Relaxed structures from a DFT study of these cases:
- an O vacancy with added N near the interface of amorphous Al2O3 on amorphous InGaZnO4
- an O vacancy near the interface of amorphous Al2O3 on amorphous InGaZnO4

They can include metastable forms and reference structures, such as a clean host or a free molecule. Learned potentials proposed many of the starting structures, and made any amorphous part.

A periodic cell (Al52Ga20In20NO157Zn20, net moment 1 μB), relaxed in r2SCAN:
270
Lattice="11 0 0 0 11 0 0 0 25.6374" pbc="T T T"
O 7.579 9.475 0.226
O 0.291 9.909 0.231
Ga 8.306 3.748 0.309
In 2.574 3.947 0.488
Zn 6.953 0.25 0.68
Zn 3.562 0.542 0.689
O 5.712 7.179 0.663
Ga 5.695 5.293 1.079
O 8.966 5.326 1.096
In 3.582 7.507 1.085
O 1.393 7.713 1.141
In 9.419 9.086 1.05
O 5.843 3.225 1.174
In 10.948 6.138 1.179
O 3.84 5.38 1.316
O 3.082 2.207 1.644
O 9.091 2.661 1.607
Zn 10.995 2.888 1.636
O 3.35 9.807 1.592
O 0.412 0.963 1.734
Zn 1.472 9.643 1.838
O 0.929 4.468 2.187
O 5.824 0.284 2.348
O 9.64 7.541 2.54
O 8.796 10.599 2.454
Ga 5.802 2.116 2.574
O 6.393 5.55 2.868
Zn 8.444 5.81 2.955
Ga 10.369 0.301 3.08
O 4.297 7.693 3.093
Ga 2.84 2.029 3.439
Zn 8.858 2.88 3.507
O 0.4 9.727 3.492
In 4.275 9.877 3.487
O 1.049 6.718 3.711
O 7.169 2.085 3.815
O 4.595 2.68 3.89
Zn 4.984 4.692 3.976
Ga 1.336 4.874 3.976
Ga 10.732 7.983 3.975
O 2.904 0.359 4.144
In 7.375 10.918 4.121
O 9.352 4.554 4.26
Zn 2.87 7.121 4.276
In 6.031 7.318 4.293
O 1.633 3.008 4.372
O 10.11 1.469 4.476
O 6.028 9.383 4.459
O 3.203 5.19 4.568
O 7.924 6.894 5.007
Zn 1.601 10.198 5.029
O 2.955 8.839 5.124
Ga 5.701 2.423 5.506
O 6.169 4.227 5.528
O 8.762 10.063 5.471
Zn 0.114 2.966 5.663
O 10.648 8.131 5.776
O 6.569 0.888 5.928
O 0.844 4.916 5.901
In 8.272 4.986 5.966
O 5.052 6.832 6.127
In 2.782 4.054 6.39
In 9.761 0.556 6.47
O 4.127 2.333 6.589
In 8.656 8.241 6.591
Zn 0.278 6.541 6.74
O 0.819 10.76 6.719
In 3.87 8.304 6.932
O 9.697 2.64 7.005
Zn 2.715 0.943 7.106
O 1.475 2.532 7.178
O 4.124 10.411 7.303
Zn 5.64 5.404 7.375
O 9.396 6.305 7.391
O 1.735 7.694 7.602
In 6.338 10.825 7.659
O 7.408 4.444 7.796
O 7.024 8.817 7.794
Ga 0.801 9.304 7.882
O 3.994 4.519 8.027
O 8.421 0.419 8.123
In 8.07 2.557 8.494
Ga 4.402 2.724 8.55
O 6.064 1.879 8.634
O 10.103 9.058 8.608
In 0.238 3.053 8.812
Zn 8.521 5.52 9.027
O 4.179 8.341 9.042
O 3.312 1.182 9.128
Ga 3.859 10.239 9.209
O 5.918 6.124 9.273
O 1.937 9.777 9.339
O 10.938 1.115 9.533
O 9.417 3.804 9.621
Zn 2.254 7.63 9.569
In 6.288 8.16 9.654
O 5.681 10.397 9.801
O 1.733 3.899 9.963
In 9.346 10.916 9.961
Zn 1.627 0.516 10.139
Ga 9.982 7.907 10.118
O 8.313 7.082 10.212
Ga 4.693 5.287 10.344
O 4.554 3.419 10.374
O 0.49 6.938 10.353
Zn 6.1 1.268 10.547
O 8.055 1.486 10.573
O 3.197 6.423 10.751
Ga 2.891 2.994 11.168
O 9.775 9.375 11.29
In 1.263 5.356 11.544
O 2.181 1.4 11.715
In 9.16 2.845 11.7
O 3.371 9.366 11.832
Zn 7.51 6.291 11.943
O 5.422 5.938 12.018
Ga 4.218 7.517 11.975
O 5.889 8.493 11.951
O 10.963 3.703 12.096
O 5.216 1.219 12.231
O 8.052 4.521 12.322
Zn 4.998 10.327 12.384
O 2.854 4.24 12.495
O 10.147 1.134 12.791
Ga 0.971 1.283 13.085
Ga 9.8 8.912 13.082
O 8.294 7.748 13.182
Ga 2.281 9.12 13.331
Zn 4.337 4.905 13.44
O 0.549 8.257 13.416
O 3.259 7.351 13.509
O 0.632 5.586 13.628
Ga 5.926 2.03 13.682
O 7.79 2.184 13.737
Al 0.043 3.973 13.841
Ga 6.691 8.437 13.764
O 1.517 10.754 13.934
O 5.855 3.834 14.001
Al 7.708 4.088 14.008
O 6.255 10.196 14.058
O 1.054 2.624 14.319
Al 0.656 6.955 14.646
O 9.488 9.912 14.57
In 9.288 1.03 14.774
N 9.44 3.858 14.81
O 7.456 5.621 14.998
O 3.111 9.235 15.104
O 5.735 7.63 15.22
O 4.144 5.705 15.349
Al 3.655 7.515 15.328
O 5.325 1.451 15.373
O 10.2 7.213 15.592
O 1.983 6.765 15.747
Al 1.95 10.437 15.678
Al 6.184 10.928 15.667
Al 5.841 5.703 15.836
O 3.086 3.408 15.853
Al 9.837 8.96 16.038
Al 1.4 2.537 16.098
Al 2.494 5.059 16.131
Al 8.629 6.485 16.063
O 7.83 0.282 16.223
O 2.244 1.01 16.309
O 10.528 1.868 16.37
Al 4.608 2.758 16.421
O 0.728 4.264 16.409
O 8.196 8.251 16.358
O 0.46 9.661 16.386
Al 9.832 3.551 16.688
O 5.763 4.102 16.767
O 5.53 9.762 16.8
Al 6.52 8.235 16.937
O 8.907 5.123 17.193
O 8.07 2.765 17.26
O 3.973 7.68 17.296
O 6.659 6.41 17.356
Al 7.289 4.274 17.634
O 2.722 10.165 17.691
Al 7.912 1.115 17.787
O 4.307 1.924 17.933
O 2.618 5.228 17.895
Al 4.194 9.324 17.859
O 1.527 2.528 18.116
Al 0.975 9.574 18.104
Al 2.637 1.048 18.159
Al 2.765 6.893 18.358
O 10.278 3.468 18.529
Al 1.134 4.322 18.482
O 1.386 7.941 18.57
O 10.193 9.074 18.586
O 6.494 0.514 18.659
O 6.759 8.505 18.718
O 9.343 0.789 18.766
Al 10.899 1.787 18.759
O 0.096 5.741 18.838
O 0.867 0.183 18.88
Al 7.206 6.784 19.144
Al 9.458 5.029 19.223
O 7.46 4.729 19.334
O 8.94 6.818 19.346
Al 10.698 7.417 19.275
Al 5.125 1.5 19.48
O 4.561 9.342 19.642
Al 9.491 10.28 19.679
Al 6.392 9.962 19.805
O 3.352 0.871 19.896
O 3.467 6.766 19.974
O 1.842 4.266 20.302
O 5.954 6.387 20.349
O 0.438 1.889 20.522
O 5.994 2.792 20.457
O 8 10.174 20.531
Al 0.979 0.171 20.763
Al 6.153 4.618 20.782
Al 4.855 7.76 20.763
O 5.579 0.344 20.895
O 2.076 9.739 20.865
O 9.78 4.698 20.952
Al 2.941 5.461 21.03
O 0.125 7.447 21
Al 3.766 10.457 20.966
O 10.445 10.347 21.116
Al 1.315 3.031 21.456
O 6.213 8.771 21.473
O 4.374 4.564 21.617
Al 6.601 1.654 21.824
Al 0.077 5.764 21.821
Al 1.677 8.151 21.781
O 3.632 8.26 22.027
O 1.852 6.271 22.166
Al 7.598 9.611 22.155
O 8.268 2.334 22.253
O 7.189 4.851 22.3
Al 8.871 4.187 22.391
O 2.695 2.451 22.486
O 1.014 0.42 22.576
O 0.467 3.988 22.644
O 3.878 10.936 22.774
Al 4.144 3.369 22.909
Al 10.613 10.217 22.901
O 6.996 0.099 23.027
O 9.062 9.066 23.016
O 5.615 2.402 23.129
O 9.8 5.928 23.101
Al 2.481 0.859 23.32
O 0.763 8.818 23.284
O 5.031 6.428 23.607
Al 4.154 7.9 23.647
Al 6.585 5.75 23.711
Al 9.289 7.447 23.775
Al 5.357 10.822 23.757
Al 8.706 1.713 23.874
O 9.998 0.525 24.202
O 9.319 3.537 24.202
O 7.588 7.151 24.203
Al 0.103 3.945 24.331
O 5.369 9.116 24.263
O 4.058 3.475 24.679
O 2.838 8.038 24.778
O 2.163 0.55 24.983
Al 5.717 2.649 25.019
Al 1.053 8.377 25.021
O 6.697 4.596 25.096
O 5.205 0.812 25.238
O 7.508 1.954 25.186
O 0.995 5.157 25.224
O 10.268 7.654 25.246
Al 6.569 8.213 25.21
O 0.59 2.583 25.342
Al 0.451 0.746 25.5

A periodic cell (Al52Ga20In20NO157Zn20, net moment 1 μB), relaxed in r2SCAN:
270
Lattice="11 0 0 0 11 0 0 0 25.6374" pbc="T T T"
O 7.577 9.479 0.227
O 0.287 9.915 0.238
Ga 8.303 3.746 0.308
In 2.572 3.95 0.487
Zn 6.947 0.252 0.672
Zn 3.555 0.541 0.684
O 5.717 7.187 0.676
Ga 5.696 5.297 1.079
O 8.97 5.321 1.099
In 3.582 7.508 1.083
O 1.391 7.716 1.142
In 9.417 9.087 1.05
O 5.842 3.223 1.174
In 10.946 6.142 1.175
O 3.841 5.382 1.317
O 3.083 2.208 1.637
O 9.085 2.656 1.606
Zn 10.989 2.892 1.636
O 3.351 9.807 1.59
O 0.413 0.969 1.739
Zn 1.473 9.644 1.839
O 0.925 4.471 2.187
O 5.828 0.279 2.348
O 9.642 7.541 2.541
O 8.801 10.595 2.463
Ga 5.801 2.111 2.569
O 6.395 5.547 2.87
Zn 8.446 5.809 2.954
Ga 10.373 0.302 3.083
O 4.296 7.693 3.094
Ga 2.843 2.024 3.43
Zn 8.852 2.876 3.504
O 0.404 9.727 3.496
In 4.281 9.876 3.481
O 1.052 6.718 3.718
O 7.163 2.082 3.819
O 4.596 2.677 3.885
Zn 4.984 4.688 3.973
Ga 1.337 4.874 3.972
Ga 10.734 7.983 3.975
O 2.908 0.356 4.138
In 7.381 10.911 4.122
O 9.35 4.546 4.261
Zn 2.872 7.122 4.278
In 6.031 7.314 4.291
O 1.64 3.006 4.365
O 10.106 1.464 4.485
O 6.03 9.379 4.461
O 3.204 5.19 4.564
O 7.928 6.894 5
Zn 1.608 10.197 5.027
O 2.964 8.841 5.125
Ga 5.715 2.412 5.493
O 6.169 4.22 5.525
O 8.765 10.055 5.478
Zn 0.109 2.951 5.644
O 10.655 8.124 5.777
O 6.583 0.879 5.929
O 0.841 4.899 5.896
In 8.259 4.986 5.958
O 5.064 6.829 6.133
In 2.781 4.029 6.368
In 9.768 0.538 6.482
O 4.136 2.309 6.576
In 8.664 8.232 6.592
Zn 0.285 6.527 6.732
O 0.823 10.745 6.72
In 3.878 8.301 6.93
O 9.71 2.623 7.018
Zn 2.724 0.923 7.109
O 1.48 2.5 7.154
O 4.13 10.407 7.322
Zn 5.633 5.399 7.388
O 9.399 6.293 7.381
O 1.75 7.68 7.591
In 6.343 10.81 7.656
O 7.407 4.436 7.793
O 7.027 8.801 7.791
Ga 0.805 9.281 7.872
O 3.987 4.502 8.003
O 8.421 0.41 8.137
In 8.069 2.551 8.49
Ga 4.414 2.714 8.517
O 6.07 1.858 8.615
O 10.104 9.047 8.594
In 0.231 3.028 8.775
Zn 8.532 5.511 9.015
O 4.191 8.33 9.038
O 3.318 1.179 9.149
Ga 3.868 10.226 9.233
O 5.919 6.096 9.299
O 1.942 9.759 9.333
O 10.925 1.106 9.539
O 9.42 3.798 9.617
Zn 2.275 7.621 9.561
In 6.294 8.139 9.646
O 5.696 10.38 9.815
O 1.725 3.855 9.933
In 9.328 10.921 9.982
Zn 1.609 0.485 10.132
Ga 9.992 7.898 10.1
O 8.323 7.066 10.204
O 4.588 3.384 10.343
O 0.501 6.927 10.31
Ga 4.711 5.254 10.393
Zn 6.092 1.285 10.529
O 8.05 1.51 10.593
O 3.221 6.422 10.754
Ga 2.909 2.934 11.102
O 9.745 9.358 11.28
In 1.312 5.345 11.487
O 2.147 1.384 11.705
In 9.175 2.881 11.69
O 3.435 9.372 11.803
Zn 7.502 6.313 11.925
Ga 4.249 7.503 11.994
O 5.949 8.442 11.979
O 10.902 3.833 12.124
O 5.424 5.91 12.052
O 5.284 1.152 12.239
O 2.889 4.192 12.401
O 8.029 4.527 12.353
Zn 5.113 10.263 12.353
O 10.116 1.172 12.787
Ga 0.949 1.313 13.088
Ga 9.826 8.885 13.071
O 8.335 7.681 13.209
O 0.611 8.292 13.312
Ga 2.333 9.19 13.3
Zn 4.241 4.902 13.477
O 3.279 7.392 13.522
O 0.929 5.602 13.594
Ga 5.928 1.943 13.72
Ga 6.755 8.396 13.843
O 7.804 2.296 13.915
O 5.709 3.738 13.913
Al 0.088 4.105 13.857
O 1.503 10.781 13.931
Al 7.467 4.103 13.951
O 6.321 10.169 14.086
O 1 2.665 14.3
Al 0.795 7.008 14.547
O 9.483 9.892 14.547
In 9.301 1.008 14.79
N 9.621 4.421 14.951
O 7.32 5.523 15.023
O 3.125 9.279 15.09
O 4.113 5.707 15.344
Al 3.666 7.549 15.345
O 5.729 7.61 15.25
O 5.313 1.403 15.405
O 10.307 7.218 15.435
Al 8.899 6.141 15.724
Al 1.928 10.44 15.683
Al 6.204 10.892 15.703
O 3.047 3.418 15.847
O 2.001 6.819 15.775
Al 5.773 5.741 15.936
Al 9.827 8.872 15.988
Al 1.349 2.56 16.082
Al 2.47 5.086 16.123
O 7.847 0.282 16.243
O 2.174 1.025 16.307
O 10.473 1.936 16.333
O 8.24 8.064 16.262
Al 4.569 2.749 16.415
O 0.696 4.304 16.362
O 0.432 9.648 16.376
Al 9.761 3.587 16.728
O 5.714 4.086 16.774
O 5.578 9.706 16.817
Al 6.623 8.177 16.954
O 8.039 2.821 17.243
O 8.858 5.183 17.278
O 3.934 7.686 17.29
O 6.51 6.382 17.474
Al 7.237 4.347 17.653
O 2.719 10.171 17.669
Al 7.905 1.162 17.784
Al 4.198 9.32 17.839
O 4.264 1.917 17.928
O 2.576 5.237 17.892
O 1.494 2.558 18.104
Al 0.946 9.578 18.095
Al 2.6 1.053 18.152
Al 2.732 6.907 18.353
O 10.264 3.489 18.539
Al 1.115 4.341 18.527
O 6.482 0.548 18.645
O 1.362 7.957 18.589
O 10.175 9.088 18.609
O 6.839 8.529 18.725
O 9.335 0.825 18.766
Al 10.889 1.812 18.78
O 0.863 0.2 18.866
O 0.076 5.76 18.858
Al 9.428 5.056 19.239
Al 7.203 6.794 19.183
Al 10.669 7.436 19.306
O 7.439 4.723 19.375
Al 5.1 1.511 19.473
O 8.925 6.829 19.451
O 4.571 9.343 19.622
Al 9.475 10.308 19.679
Al 6.398 9.976 19.792
O 3.323 0.878 19.898
O 3.457 6.772 19.964
O 1.84 4.273 20.312
O 5.948 6.403 20.388
O 0.443 1.899 20.525
O 5.963 2.798 20.464
O 7.989 10.236 20.544
Al 0.988 0.176 20.756
Al 6.143 4.627 20.794
Al 4.847 7.773 20.758
O 5.558 0.35 20.881
O 2.08 9.742 20.865
O 9.785 4.686 20.963
Al 2.94 5.476 21.035
O 0.123 7.456 21.024
Al 3.768 10.466 20.957
O 10.446 10.364 21.108
Al 1.318 3.035 21.468
O 6.21 8.792 21.463
O 4.366 4.576 21.628
Al 6.586 1.656 21.817
Al 0.074 5.767 21.83
Al 1.676 8.157 21.785
O 3.632 8.257 22.029
O 8.256 2.335 22.25
O 1.852 6.277 22.174
Al 7.593 9.626 22.151
O 7.181 4.849 22.313
Al 8.86 4.185 22.39
O 2.698 2.452 22.49
O 1.014 0.429 22.571
O 0.479 3.995 22.655
O 3.876 10.935 22.773
Al 4.141 3.376 22.913
Al 10.611 10.226 22.893
O 6.985 0.107 23.028
O 9.058 9.075 23.008
O 5.61 2.405 23.132
O 9.798 5.929 23.11
Al 2.48 0.859 23.317
O 0.763 8.833 23.288
O 5.027 6.429 23.636
Al 6.584 5.755 23.718
Al 4.151 7.901 23.65
Al 9.286 7.455 23.769
Al 5.35 10.822 23.757
Al 8.697 1.712 23.868
O 9.995 0.529 24.199
O 9.315 3.534 24.2
O 7.587 7.158 24.204
Al 0.097 3.95 24.335
O 5.365 9.118 24.266
O 4.056 3.48 24.683
O 2.834 8.044 24.78
O 2.157 0.552 24.981
Al 5.712 2.648 25.02
Al 1.049 8.386 25.021
O 6.699 4.603 25.105
O 5.2 0.813 25.238
O 7.503 1.954 25.185
O 0.993 5.16 25.227
O 10.266 7.662 25.244
Al 6.566 8.215 25.211
O 0.584 2.587 25.346
Al 0.446 0.751 25.5

A periodic cell (Al52Ga20In20NO157Zn20, charge +1), relaxed in r2SCAN:
270
Lattice="11 0 0 0 11 0 0 0 25.6374" pbc="T T T"
O 7.593 9.488 0.223
O 0.297 9.916 0.228
Ga 8.311 3.747 0.318
In 2.586 3.953 0.504
Zn 6.984 0.264 0.704
Zn 3.589 0.543 0.706
O 5.715 7.186 0.657
Ga 5.706 5.3 1.081
O 8.978 5.324 1.096
In 3.588 7.514 1.092
O 1.401 7.721 1.145
In 9.427 9.091 1.056
O 5.869 3.233 1.179
In 10.957 6.145 1.192
O 3.852 5.385 1.332
O 9.1 2.656 1.61
Zn 0.002 2.89 1.647
O 3.355 9.811 1.604
O 0.423 0.965 1.744
O 3.103 2.211 1.651
Zn 1.476 9.653 1.84
O 0.938 4.47 2.189
O 5.826 0.291 2.353
O 8.788 10.614 2.449
O 9.638 7.546 2.542
Ga 5.795 2.123 2.577
O 6.399 5.561 2.87
Zn 8.445 5.816 2.948
Ga 10.363 0.309 3.08
O 4.298 7.697 3.1
Ga 2.842 2.03 3.442
Zn 8.853 2.883 3.506
O 0.391 9.73 3.488
In 4.275 9.881 3.499
O 1.038 6.717 3.714
O 7.16 2.098 3.824
O 4.592 2.692 3.892
Zn 4.97 4.706 3.961
Ga 1.331 4.874 3.98
Ga 10.726 7.987 3.981
In 7.373 10.928 4.127
O 2.912 0.367 4.166
O 9.352 4.558 4.255
Zn 2.862 7.124 4.27
In 6.035 7.326 4.293
O 1.628 3.007 4.366
O 10.1 1.468 4.482
O 6.026 9.393 4.473
O 3.194 5.195 4.577
O 7.928 6.907 5.007
Zn 1.594 10.199 5.017
O 2.946 8.839 5.126
Ga 5.707 2.433 5.497
O 6.154 4.245 5.522
O 8.76 10.06 5.469
Zn 0.111 2.95 5.649
O 10.652 8.135 5.785
O 6.581 0.905 5.94
O 0.833 4.904 5.904
In 8.262 4.995 5.949
O 5.053 6.833 6.122
In 2.775 4.056 6.391
In 9.762 0.541 6.477
O 4.127 2.34 6.584
In 8.653 8.247 6.595
Zn 0.266 6.527 6.732
O 0.819 10.753 6.712
In 3.862 8.29 6.929
O 9.71 2.622 7.016
Zn 2.716 0.931 7.076
O 1.48 2.52 7.162
Zn 5.63 5.381 7.34
O 4.133 10.4 7.304
O 9.382 6.303 7.389
O 1.732 7.67 7.596
In 6.324 10.822 7.657
O 7.402 4.415 7.771
O 7.017 8.822 7.804
Ga 0.788 9.278 7.847
O 8.411 0.398 8.128
O 3.985 4.516 8.051
In 8.055 2.533 8.462
Ga 4.379 2.702 8.536
O 6.043 1.861 8.622
O 10.087 9.033 8.576
In 0.229 3.036 8.779
Zn 8.488 5.504 8.999
O 4.17 8.325 9.043
O 3.288 1.167 9.114
O 5.91 6.1 9.242
Ga 3.837 10.225 9.202
O 1.917 9.756 9.316
O 10.906 1.104 9.506
O 9.402 3.798 9.605
Zn 2.228 7.626 9.564
In 6.276 8.131 9.635
O 5.638 10.391 9.859
O 1.724 3.867 9.95
In 9.325 10.913 9.98
Zn 1.596 0.501 10.1
Ga 9.955 7.868 10.06
O 8.287 7.043 10.208
Ga 4.649 5.259 10.266
O 0.465 6.91 10.345
O 4.541 3.387 10.37
Zn 6.059 1.306 10.54
O 8.013 1.49 10.558
O 3.173 6.397 10.732
Ga 2.874 2.952 11.166
O 9.735 9.32 11.257
In 1.247 5.317 11.514
In 9.157 2.867 11.617
O 2.132 1.365 11.695
O 3.345 9.321 11.798
Zn 7.482 6.224 11.929
Ga 4.203 7.489 11.941
O 5.874 8.472 11.949
O 5.416 5.906 11.965
O 10.985 3.626 12.079
O 5.084 1.208 12.191
Zn 5.013 10.3 12.226
O 8.142 4.516 12.424
O 2.846 4.217 12.486
O 10.096 1.076 12.651
Ga 9.796 8.768 13.014
Ga 0.906 1.245 13.052
O 8.267 7.663 13.175
Ga 2.274 9.105 13.303
Zn 4.327 4.934 13.398
O 0.558 8.199 13.381
O 3.283 7.335 13.504
Ga 5.755 2.042 13.636
O 7.611 2.133 13.597
O 0.587 5.532 13.61
Ga 6.686 8.43 13.732
Al 0.057 3.9 13.816
O 1.462 10.72 13.913
O 5.811 3.837 14.039
Al 7.695 3.967 14.043
O 6.322 10.209 14.028
O 1.144 2.597 14.276
In 8.939 0.789 14.419
O 9.474 9.797 14.489
Al 0.653 6.905 14.612
N 9.507 3.629 14.849
O 7.5 5.515 15.039
O 3.084 9.236 15.089
O 5.771 7.61 15.207
Al 3.656 7.524 15.317
O 5.264 1.432 15.358
O 4.155 5.72 15.354
O 9.932 2.268 15.573
O 10.203 7.183 15.565
Al 6.137 10.911 15.645
O 1.977 6.751 15.719
Al 1.896 10.421 15.652
Al 5.858 5.682 15.817
O 3.156 3.438 15.854
Al 1.577 2.622 16.006
Al 9.837 8.924 15.995
Al 2.553 5.098 16.134
Al 8.629 6.479 16.055
O 7.783 0.285 16.188
O 2.078 1.004 16.323
Al 4.657 2.751 16.444
O 0.732 4.203 16.405
O 8.209 8.236 16.362
O 0.412 9.674 16.396
Al 9.801 3.68 16.742
O 5.75 4.11 16.802
O 5.51 9.742 16.779
Al 6.526 8.227 16.932
O 8.916 5.178 17.246
O 8.042 2.82 17.308
O 3.956 7.683 17.283
O 6.666 6.397 17.361
Al 7.907 1.144 17.745
Al 7.265 4.33 17.674
O 2.704 10.176 17.669
O 4.269 1.896 17.921
O 2.617 5.235 17.893
Al 4.177 9.328 17.853
O 1.492 2.519 18.129
Al 0.958 9.579 18.118
Al 2.596 1.03 18.184
Al 2.771 6.901 18.372
O 10.27 3.439 18.514
Al 1.157 4.324 18.507
O 6.498 0.534 18.632
O 1.384 7.937 18.551
O 10.21 9.079 18.628
O 9.398 0.804 18.669
O 6.773 8.516 18.704
O 0.091 5.725 18.839
O 0.878 0.195 18.923
Al 10.925 1.817 18.922
Al 7.22 6.81 19.171
Al 9.448 5.049 19.27
Al 10.71 7.418 19.294
O 7.479 4.755 19.37
O 8.951 6.835 19.395
Al 5.119 1.503 19.477
O 4.563 9.349 19.625
Al 9.509 10.312 19.673
Al 6.4 9.976 19.791
O 3.337 0.871 19.909
O 3.472 6.774 19.979
O 1.867 4.266 20.309
O 5.952 6.396 20.349
O 5.991 2.802 20.446
O 8.01 10.229 20.508
O 0.46 1.898 20.612
Al 1.012 0.157 20.81
Al 6.154 4.628 20.802
Al 4.867 7.773 20.765
O 5.579 0.35 20.875
O 2.09 9.724 20.865
O 9.813 4.674 20.97
Al 2.961 5.473 21.047
O 0.156 7.435 21.007
Al 3.781 10.454 20.978
O 10.445 10.388 21.127
O 6.242 8.789 21.434
Al 1.359 3.056 21.505
O 4.384 4.566 21.625
Al 6.606 1.662 21.823
Al 1.696 8.15 21.8
Al 0.1 5.768 21.854
O 3.658 8.278 22.03
Al 7.617 9.634 22.136
O 8.274 2.345 22.248
O 1.88 6.28 22.185
O 7.197 4.864 22.305
Al 8.873 4.198 22.407
O 2.721 2.451 22.511
O 1.052 0.393 22.607
O 0.515 4.025 22.672
O 3.903 10.942 22.779
Al 4.163 3.382 22.931
Al 10.618 10.22 22.918
O 7.001 0.11 23.01
O 9.068 9.074 23.003
O 5.631 2.415 23.131
O 9.798 5.939 23.098
Al 2.511 0.858 23.348
O 0.764 8.81 23.287
O 5.037 6.429 23.593
Al 6.594 5.761 23.721
Al 4.168 7.904 23.656
Al 9.293 7.459 23.779
Al 5.378 10.827 23.769
Al 8.722 1.725 23.871
O 10.011 0.534 24.197
O 9.336 3.544 24.196
O 7.594 7.162 24.206
O 5.386 9.118 24.258
Al 0.116 3.954 24.353
O 4.076 3.485 24.695
O 2.847 8.046 24.78
O 2.184 0.556 25.007
Al 5.734 2.655 25.027
Al 1.059 8.379 25.028
O 6.709 4.604 25.098
O 5.226 0.82 25.244
O 7.526 1.962 25.184
O 1.007 5.168 25.238
O 10.274 7.661 25.249
Al 6.582 8.225 25.217
O 0.601 2.586 25.35
Al 0.467 0.752 25.51
